Relaxed surfaces of InScAl14Co8Ru8 (P-4m2)

Miller indices refer to the conventional cell with roughly a = 4.1 Å, c = 23.7 Å. A slab's termination, or an adsorbate's site, needn't be the most stable one. Unless it was free, the lattice is the bulk crystal's, which may come from another functional.

A (001) slab (56 Al, 32 Co, 4 In, 32 Ru and 4 Sc atoms), relaxed in RPBE with the first 104 atoms held:
128
Lattice="8.4172 0 0 0 8.4172 0 0 0 37.1856" pbc="T T F"
Ru 2.104 0 6.24
Ru 6.313 0 6.24
Ru 2.104 4.209 6.24
Ru 6.313 4.209 6.24
Co 0 2.104 6.34
Co 4.209 2.104 6.34
Co 0 6.313 6.34
Co 4.209 6.313 6.34
Al 0 0 7.637
Al 4.209 0 7.637
Al 2.104 2.104 7.636
Al 6.313 2.104 7.636
Al 0 4.209 7.637
Al 4.209 4.209 7.637
Al 2.104 6.313 7.636
Al 6.313 6.313 7.636
Co 2.104 0 9.109
Co 6.313 0 9.109
Ru 0 2.104 9.119
Ru 4.209 2.104 9.119
Co 2.104 4.209 9.109
Co 6.313 4.209 9.109
Ru 0 6.313 9.119
Ru 4.209 6.313 9.119
Al 0 0 10.577
Al 4.209 0 10.577
Al 2.104 2.104 10.575
Al 6.313 2.104 10.575
Al 0 4.209 10.577
Al 4.209 4.209 10.577
Al 2.104 6.313 10.575
Al 6.313 6.313 10.575
Ru 2.104 0 12.046
Ru 6.313 0 12.046
Co 0 2.104 12.044
Co 4.209 2.104 12.044
Ru 2.104 4.209 12.046
Ru 6.313 4.209 12.046
Co 0 6.313 12.044
Co 4.209 6.313 12.044
Al 0 0 13.515
Al 4.209 0 13.515
Al 2.104 2.104 13.514
Al 6.313 2.104 13.514
Al 0 4.209 13.515
Al 4.209 4.209 13.515
Al 2.104 6.313 13.514
Al 6.313 6.313 13.514
Co 2.104 0 14.984
Co 6.313 0 14.984
Ru 0 2.104 14.984
Ru 4.209 2.104 14.984
Co 2.104 4.209 14.984
Co 6.313 4.209 14.984
Ru 0 6.313 14.984
Ru 4.209 6.313 14.984
Al 0 0 16.454
Al 4.209 0 16.454
Al 2.104 2.104 16.454
Al 6.313 2.104 16.454
Al 0 4.209 16.454
Al 4.209 4.209 16.454
Al 2.104 6.313 16.454
Al 6.313 6.313 16.454
Ru 2.104 0 17.924
Ru 6.313 0 17.924
Co 0 2.104 17.924
Co 4.209 2.104 17.924
Ru 2.104 4.209 17.924
Ru 6.313 4.209 17.924
Co 0 6.313 17.924
Co 4.209 6.313 17.924
Al 0 0 19.392
Al 4.209 0 19.392
Al 2.104 2.104 19.393
Al 6.313 2.104 19.393
Al 0 4.209 19.392
Al 4.209 4.209 19.392
Al 2.104 6.313 19.393
Al 6.313 6.313 19.393
Co 2.104 0 20.864
Co 6.313 0 20.864
Ru 0 2.104 20.862
Ru 4.209 2.104 20.862
Co 2.104 4.209 20.864
Co 6.313 4.209 20.864
Ru 0 6.313 20.862
Ru 4.209 6.313 20.862
Al 0 0 22.331
Al 4.209 0 22.331
Al 2.104 2.104 22.333
Al 6.313 2.104 22.333
Al 0 4.209 22.331
Al 4.209 4.209 22.331
Al 2.104 6.313 22.333
Al 6.313 6.313 22.333
Ru 2.104 0 23.799
Ru 6.313 0 23.799
Co 0 2.104 23.8
Co 4.209 2.104 23.8
Ru 2.104 4.209 23.799
Ru 6.313 4.209 23.799
Co 0 6.313 23.8
Co 4.209 6.313 23.8
Al 0 0 25.262
Al 4.209 0 25.262
Al 2.104 2.104 25.271
Al 6.313 2.104 25.271
Al 0 4.209 25.262
Al 4.209 4.209 25.262
Al 2.104 6.313 25.271
Al 6.313 6.313 25.271
Co 2.104 0 26.73
Co 6.313 0 26.73
Ru 0 2.104 26.745
Ru 4.209 2.104 26.745
Co 2.104 4.209 26.73
Co 6.313 4.209 26.73
Ru 0 6.313 26.745
Ru 4.209 6.313 26.745
Sc 2.104 2.104 28.357
Sc 6.313 2.104 28.357
Sc 2.104 6.313 28.357
Sc 6.313 6.313 28.357
In 0 0 28.573
In 4.209 0 28.573
In 0 4.209 28.573
In 4.209 4.209 28.573

A (001) slab with H added as an adsorbate (56 Al, 32 Co, 1 H, 4 In, 32 Ru and 4 Sc atoms), relaxed in RPBE with the first 104 atoms held:
129
Lattice="8.4172 0 0 0 8.4172 0 0 0 37.1856" pbc="T T F"
In 0 0 6.108
In 4.209 0 6.108
In 0 4.209 6.108
In 4.209 4.209 6.108
Sc 2.104 2.104 6.322
Sc 6.313 2.104 6.322
Sc 2.104 6.313 6.322
Sc 6.313 6.313 6.322
Ru 0 2.104 7.935
Ru 4.209 2.104 7.935
Ru 0 6.313 7.935
Ru 4.209 6.313 7.935
Co 2.104 0 7.95
Co 6.313 0 7.95
Co 2.104 4.209 7.95
Co 6.313 4.209 7.95
Al 0 0 9.425
Al 4.209 0 9.425
Al 2.104 2.104 9.4
Al 6.313 2.104 9.4
Al 0 4.209 9.425
Al 4.209 4.209 9.425
Al 2.104 6.313 9.4
Al 6.313 6.313 9.4
Ru 2.104 0 10.887
Ru 6.313 0 10.887
Co 0 2.104 10.886
Co 4.209 2.104 10.886
Ru 2.104 4.209 10.887
Ru 6.313 4.209 10.887
Co 0 6.313 10.886
Co 4.209 6.313 10.886
Al 0 0 12.355
Al 4.209 0 12.355
Al 2.104 2.104 12.352
Al 6.313 2.104 12.352
Al 0 4.209 12.355
Al 4.209 4.209 12.355
Al 2.104 6.313 12.352
Al 6.313 6.313 12.352
Co 2.104 0 13.822
Co 6.313 0 13.822
Ru 0 2.104 13.823
Ru 4.209 2.104 13.823
Co 2.104 4.209 13.822
Co 6.313 4.209 13.822
Ru 0 6.313 13.823
Ru 4.209 6.313 13.823
Al 0 0 15.293
Al 4.209 0 15.293
Al 2.104 2.104 15.292
Al 6.313 2.104 15.292
Al 0 4.209 15.293
Al 4.209 4.209 15.293
Al 2.104 6.313 15.292
Al 6.313 6.313 15.292
Ru 2.104 0 16.761
Ru 6.313 0 16.761
Co 0 2.104 16.762
Co 4.209 2.104 16.762
Ru 2.104 4.209 16.761
Ru 6.313 4.209 16.761
Co 0 6.313 16.762
Co 4.209 6.313 16.762
Al 0 0 18.232
Al 4.209 0 18.232
Al 2.104 2.104 18.232
Al 6.313 2.104 18.232
Al 0 4.209 18.232
Al 4.209 4.209 18.232
Al 2.104 6.313 18.232
Al 6.313 6.313 18.232
Co 2.104 0 19.702
Co 6.313 0 19.702
Ru 0 2.104 19.702
Ru 4.209 2.104 19.702
Co 2.104 4.209 19.702
Co 6.313 4.209 19.702
Ru 0 6.313 19.702
Ru 4.209 6.313 19.702
Al 0 0 21.17
Al 4.209 0 21.17
Al 2.104 2.104 21.171
Al 6.313 2.104 21.171
Al 0 4.209 21.17
Al 4.209 4.209 21.17
Al 2.104 6.313 21.171
Al 6.313 6.313 21.171
Ru 2.104 0 22.64
Ru 6.313 0 22.64
Co 0 2.104 22.641
Co 4.209 2.104 22.641
Ru 2.104 4.209 22.64
Ru 6.313 4.209 22.64
Co 0 6.313 22.641
Co 4.209 6.313 22.641
Al 0 0 24.109
Al 4.209 0 24.109
Al 2.104 2.104 24.111
Al 6.313 2.104 24.111
Al 0 4.209 24.109
Al 4.209 4.209 24.109
Al 2.104 6.313 24.111
Al 6.313 6.313 24.111
Co 2.086 0.018 25.581
Ru 0.01 2.093 25.574
Ru 4.205 2.123 25.559
Co 2.135 4.215 25.578
Co 6.335 4.186 25.58
Ru 4.204 6.317 25.564
Ru 8.399 6.317 25.559
Co 6.306 8.386 25.579
Al 4.18 0.053 27.01
Al 6.308 2.001 27.03
Al 0.101 4.213 27.029
Al 2.054 6.34 27.012
Al 2.108 2.138 27.094
Al 4.294 4.235 27.062
Al 6.29 6.227 27.059
Al 8.38 8.413 27.095
Co 4.082 6.446 28.34
Co 8.374 2.148 28.4
Co 4.246 2.168 28.356
Ru 6.489 4.032 28.442
Co 8.359 6.276 28.354
Ru 2.097 0.006 28.467
Ru 2.242 4.322 28.45
Ru 6.195 8.275 28.452
H 0.959 1.13 29.257

A (001) slab with H added as an adsorbate (56 Al, 32 Co, 1 H, 4 In, 32 Ru and 4 Sc atoms), relaxed in RPBE with the first 104 atoms held:
129
Lattice="8.4172 0 0 0 8.4172 0 0 0 37.1856" pbc="T T F"
In 0 0 6.108
In 4.209 0 6.108
In 0 4.209 6.108
In 4.209 4.209 6.108
Sc 2.104 2.104 6.322
Sc 6.313 2.104 6.322
Sc 2.104 6.313 6.322
Sc 6.313 6.313 6.322
Ru 0 2.104 7.935
Ru 4.209 2.104 7.935
Ru 0 6.313 7.935
Ru 4.209 6.313 7.935
Co 2.104 0 7.95
Co 6.313 0 7.95
Co 2.104 4.209 7.95
Co 6.313 4.209 7.95
Al 0 0 9.425
Al 4.209 0 9.425
Al 2.104 2.104 9.4
Al 6.313 2.104 9.4
Al 0 4.209 9.425
Al 4.209 4.209 9.425
Al 2.104 6.313 9.4
Al 6.313 6.313 9.4
Ru 2.104 0 10.887
Ru 6.313 0 10.887
Co 0 2.104 10.886
Co 4.209 2.104 10.886
Ru 2.104 4.209 10.887
Ru 6.313 4.209 10.887
Co 0 6.313 10.886
Co 4.209 6.313 10.886
Al 0 0 12.355
Al 4.209 0 12.355
Al 2.104 2.104 12.352
Al 6.313 2.104 12.352
Al 0 4.209 12.355
Al 4.209 4.209 12.355
Al 2.104 6.313 12.352
Al 6.313 6.313 12.352
Co 2.104 0 13.822
Co 6.313 0 13.822
Ru 0 2.104 13.823
Ru 4.209 2.104 13.823
Co 2.104 4.209 13.822
Co 6.313 4.209 13.822
Ru 0 6.313 13.823
Ru 4.209 6.313 13.823
Al 0 0 15.293
Al 4.209 0 15.293
Al 2.104 2.104 15.292
Al 6.313 2.104 15.292
Al 0 4.209 15.293
Al 4.209 4.209 15.293
Al 2.104 6.313 15.292
Al 6.313 6.313 15.292
Ru 2.104 0 16.761
Ru 6.313 0 16.761
Co 0 2.104 16.762
Co 4.209 2.104 16.762
Ru 2.104 4.209 16.761
Ru 6.313 4.209 16.761
Co 0 6.313 16.762
Co 4.209 6.313 16.762
Al 0 0 18.232
Al 4.209 0 18.232
Al 2.104 2.104 18.232
Al 6.313 2.104 18.232
Al 0 4.209 18.232
Al 4.209 4.209 18.232
Al 2.104 6.313 18.232
Al 6.313 6.313 18.232
Co 2.104 0 19.702
Co 6.313 0 19.702
Ru 0 2.104 19.702
Ru 4.209 2.104 19.702
Co 2.104 4.209 19.702
Co 6.313 4.209 19.702
Ru 0 6.313 19.702
Ru 4.209 6.313 19.702
Al 0 0 21.17
Al 4.209 0 21.17
Al 2.104 2.104 21.171
Al 6.313 2.104 21.171
Al 0 4.209 21.17
Al 4.209 4.209 21.17
Al 2.104 6.313 21.171
Al 6.313 6.313 21.171
Ru 2.104 0 22.64
Ru 6.313 0 22.64
Co 0 2.104 22.641
Co 4.209 2.104 22.641
Ru 2.104 4.209 22.64
Ru 6.313 4.209 22.64
Co 0 6.313 22.641
Co 4.209 6.313 22.641
Al 0 0 24.109
Al 4.209 0 24.109
Al 2.104 2.104 24.111
Al 6.313 2.104 24.111
Al 0 4.209 24.109
Al 4.209 4.209 24.109
Al 2.104 6.313 24.111
Al 6.313 6.313 24.111
Ru 0 2.125 25.556
Ru 4.209 2.099 25.579
Co 2.096 4.197 25.58
Co 6.321 4.197 25.58
Ru 0 6.287 25.563
Ru 4.209 6.348 25.566
Co 2.122 8.406 25.582
Co 6.295 8.406 25.582
Al 0 0.008 26.911
Al 4.209 4.269 27.002
Al 2.1 2.051 27.054
Al 6.317 2.051 27.054
Al 0 4.213 27.1
Al 2.114 6.267 27.057
Al 6.303 6.267 27.057
Al 4.209 0.053 27.165
Co 0 6.405 28.337
Co 0 2.038 28.381
Co 4.209 2.299 28.367
Ru 2.141 4.118 28.444
Ru 6.276 4.118 28.444
Co 4.209 6.374 28.36
Ru 1.945 8.34 28.473
Ru 6.472 8.34 28.473
H 0 0.448 28.989

A (001) slab with H added as an adsorbate (56 Al, 32 Co, 1 H, 4 In, 32 Ru and 4 Sc atoms), relaxed in RPBE with the first 104 atoms held:
129
Lattice="8.4172 0 0 0 8.4172 0 0 0 37.1856" pbc="T T F"
In 0 0 6.108
In 4.209 0 6.108
In 0 4.209 6.108
In 4.209 4.209 6.108
Sc 2.104 2.104 6.322
Sc 6.313 2.104 6.322
Sc 2.104 6.313 6.322
Sc 6.313 6.313 6.322
Ru 0 2.104 7.935
Ru 4.209 2.104 7.935
Ru 0 6.313 7.935
Ru 4.209 6.313 7.935
Co 2.104 0 7.95
Co 6.313 0 7.95
Co 2.104 4.209 7.95
Co 6.313 4.209 7.95
Al 0 0 9.425
Al 4.209 0 9.425
Al 2.104 2.104 9.4
Al 6.313 2.104 9.4
Al 0 4.209 9.425
Al 4.209 4.209 9.425
Al 2.104 6.313 9.4
Al 6.313 6.313 9.4
Ru 2.104 0 10.887
Ru 6.313 0 10.887
Co 0 2.104 10.886
Co 4.209 2.104 10.886
Ru 2.104 4.209 10.887
Ru 6.313 4.209 10.887
Co 0 6.313 10.886
Co 4.209 6.313 10.886
Al 0 0 12.355
Al 4.209 0 12.355
Al 2.104 2.104 12.352
Al 6.313 2.104 12.352
Al 0 4.209 12.355
Al 4.209 4.209 12.355
Al 2.104 6.313 12.352
Al 6.313 6.313 12.352
Co 2.104 0 13.822
Co 6.313 0 13.822
Ru 0 2.104 13.823
Ru 4.209 2.104 13.823
Co 2.104 4.209 13.822
Co 6.313 4.209 13.822
Ru 0 6.313 13.823
Ru 4.209 6.313 13.823
Al 0 0 15.293
Al 4.209 0 15.293
Al 2.104 2.104 15.292
Al 6.313 2.104 15.292
Al 0 4.209 15.293
Al 4.209 4.209 15.293
Al 2.104 6.313 15.292
Al 6.313 6.313 15.292
Ru 2.104 0 16.761
Ru 6.313 0 16.761
Co 0 2.104 16.762
Co 4.209 2.104 16.762
Ru 2.104 4.209 16.761
Ru 6.313 4.209 16.761
Co 0 6.313 16.762
Co 4.209 6.313 16.762
Al 0 0 18.232
Al 4.209 0 18.232
Al 2.104 2.104 18.232
Al 6.313 2.104 18.232
Al 0 4.209 18.232
Al 4.209 4.209 18.232
Al 2.104 6.313 18.232
Al 6.313 6.313 18.232
Co 2.104 0 19.702
Co 6.313 0 19.702
Ru 0 2.104 19.702
Ru 4.209 2.104 19.702
Co 2.104 4.209 19.702
Co 6.313 4.209 19.702
Ru 0 6.313 19.702
Ru 4.209 6.313 19.702
Al 0 0 21.17
Al 4.209 0 21.17
Al 2.104 2.104 21.171
Al 6.313 2.104 21.171
Al 0 4.209 21.17
Al 4.209 4.209 21.17
Al 2.104 6.313 21.171
Al 6.313 6.313 21.171
Ru 2.104 0 22.64
Ru 6.313 0 22.64
Co 0 2.104 22.641
Co 4.209 2.104 22.641
Ru 2.104 4.209 22.64
Ru 6.313 4.209 22.64
Co 0 6.313 22.641
Co 4.209 6.313 22.641
Al 0 0 24.109
Al 4.209 0 24.109
Al 2.104 2.104 24.111
Al 6.313 2.104 24.111
Al 0 4.209 24.109
Al 4.209 4.209 24.109
Al 2.104 6.313 24.111
Al 6.313 6.313 24.111
Co 6.313 0.017 25.585
Ru 4.247 2.104 25.567
Ru 8.379 2.104 25.567
Co 2.104 4.234 25.584
Co 6.313 4.19 25.584
Ru 0.029 6.313 25.57
Ru 4.18 6.313 25.57
Co 2.104 8.392 25.584
Al 2.104 2.104 26.865
Al 6.313 6.31 26.959
Al 4.21 4.212 27.055
Al 8.416 4.212 27.055
Al 0 8.416 27.056
Al 4.209 8.416 27.056
Al 6.313 2.101 27.186
Al 2.104 6.313 27.189
Co 0.151 2.108 28.371
Co 4.057 2.108 28.371
Co 4.306 6.314 28.355
Co 8.32 6.314 28.355
Ru 2.104 0.198 28.48
Ru 2.104 4.009 28.479
Ru 6.313 4.311 28.455
Ru 6.313 8.304 28.456
H 2.104 2.099 28.987

A (001) slab (56 Al, 32 Co, 4 In, 32 Ru and 4 Sc atoms), relaxed in RPBE with the first 104 atoms held:
128
Lattice="8.4172 0 0 0 8.4172 0 0 0 37.1856" pbc="T T F"
In 0 0 6.108
In 4.209 0 6.108
In 0 4.209 6.108
In 4.209 4.209 6.108
Sc 2.104 2.104 6.322
Sc 6.313 2.104 6.322
Sc 2.104 6.313 6.322
Sc 6.313 6.313 6.322
Ru 0 2.104 7.935
Ru 4.209 2.104 7.935
Ru 0 6.313 7.935
Ru 4.209 6.313 7.935
Co 2.104 0 7.95
Co 6.313 0 7.95
Co 2.104 4.209 7.95
Co 6.313 4.209 7.95
Al 0 0 9.425
Al 4.209 0 9.425
Al 2.104 2.104 9.4
Al 6.313 2.104 9.4
Al 0 4.209 9.425
Al 4.209 4.209 9.425
Al 2.104 6.313 9.4
Al 6.313 6.313 9.4
Ru 2.104 0 10.887
Ru 6.313 0 10.887
Co 0 2.104 10.886
Co 4.209 2.104 10.886
Ru 2.104 4.209 10.887
Ru 6.313 4.209 10.887
Co 0 6.313 10.886
Co 4.209 6.313 10.886
Al 0 0 12.355
Al 4.209 0 12.355
Al 2.104 2.104 12.352
Al 6.313 2.104 12.352
Al 0 4.209 12.355
Al 4.209 4.209 12.355
Al 2.104 6.313 12.352
Al 6.313 6.313 12.352
Co 2.104 0 13.822
Co 6.313 0 13.822
Ru 0 2.104 13.823
Ru 4.209 2.104 13.823
Co 2.104 4.209 13.822
Co 6.313 4.209 13.822
Ru 0 6.313 13.823
Ru 4.209 6.313 13.823
Al 0 0 15.293
Al 4.209 0 15.293
Al 2.104 2.104 15.292
Al 6.313 2.104 15.292
Al 0 4.209 15.293
Al 4.209 4.209 15.293
Al 2.104 6.313 15.292
Al 6.313 6.313 15.292
Ru 2.104 0 16.761
Ru 6.313 0 16.761
Co 0 2.104 16.762
Co 4.209 2.104 16.762
Ru 2.104 4.209 16.761
Ru 6.313 4.209 16.761
Co 0 6.313 16.762
Co 4.209 6.313 16.762
Al 0 0 18.232
Al 4.209 0 18.232
Al 2.104 2.104 18.232
Al 6.313 2.104 18.232
Al 0 4.209 18.232
Al 4.209 4.209 18.232
Al 2.104 6.313 18.232
Al 6.313 6.313 18.232
Co 2.104 0 19.702
Co 6.313 0 19.702
Ru 0 2.104 19.702
Ru 4.209 2.104 19.702
Co 2.104 4.209 19.702
Co 6.313 4.209 19.702
Ru 0 6.313 19.702
Ru 4.209 6.313 19.702
Al 0 0 21.17
Al 4.209 0 21.17
Al 2.104 2.104 21.171
Al 6.313 2.104 21.171
Al 0 4.209 21.17
Al 4.209 4.209 21.17
Al 2.104 6.313 21.171
Al 6.313 6.313 21.171
Ru 2.104 0 22.64
Ru 6.313 0 22.64
Co 0 2.104 22.641
Co 4.209 2.104 22.641
Ru 2.104 4.209 22.64
Ru 6.313 4.209 22.64
Co 0 6.313 22.641
Co 4.209 6.313 22.641
Al 0 0 24.109
Al 4.209 0 24.109
Al 2.104 2.104 24.111
Al 6.313 2.104 24.111
Al 0 4.209 24.109
Al 4.209 4.209 24.109
Al 2.104 6.313 24.111
Al 6.313 6.313 24.111
Co 2.095 0.008 25.579
Ru 0.002 2.102 25.564
Ru 4.211 2.104 25.563
Co 2.11 4.217 25.577
Co 6.318 4.203 25.577
Ru 0 6.312 25.563
Ru 4.208 6.312 25.564
Co 6.305 8.412 25.578
Al 0.014 4.203 27.047
Al 2.113 2.132 27.052
Al 6.319 2.089 27.051
Al 4.223 4.205 27.052
Al 2.106 6.341 27.053
Al 6.316 6.298 27.051
Al 4.179 8.415 27.05
Al 8.388 8.41 27.056
Co 0.017 2.096 28.342
Co 4.224 2.096 28.345
Co 0.004 6.294 28.345
Co 4.22 6.304 28.343
Ru 2.06 0.046 28.444
Ru 6.339 4.185 28.441
Ru 2.124 4.254 28.442
Ru 6.262 8.393 28.443
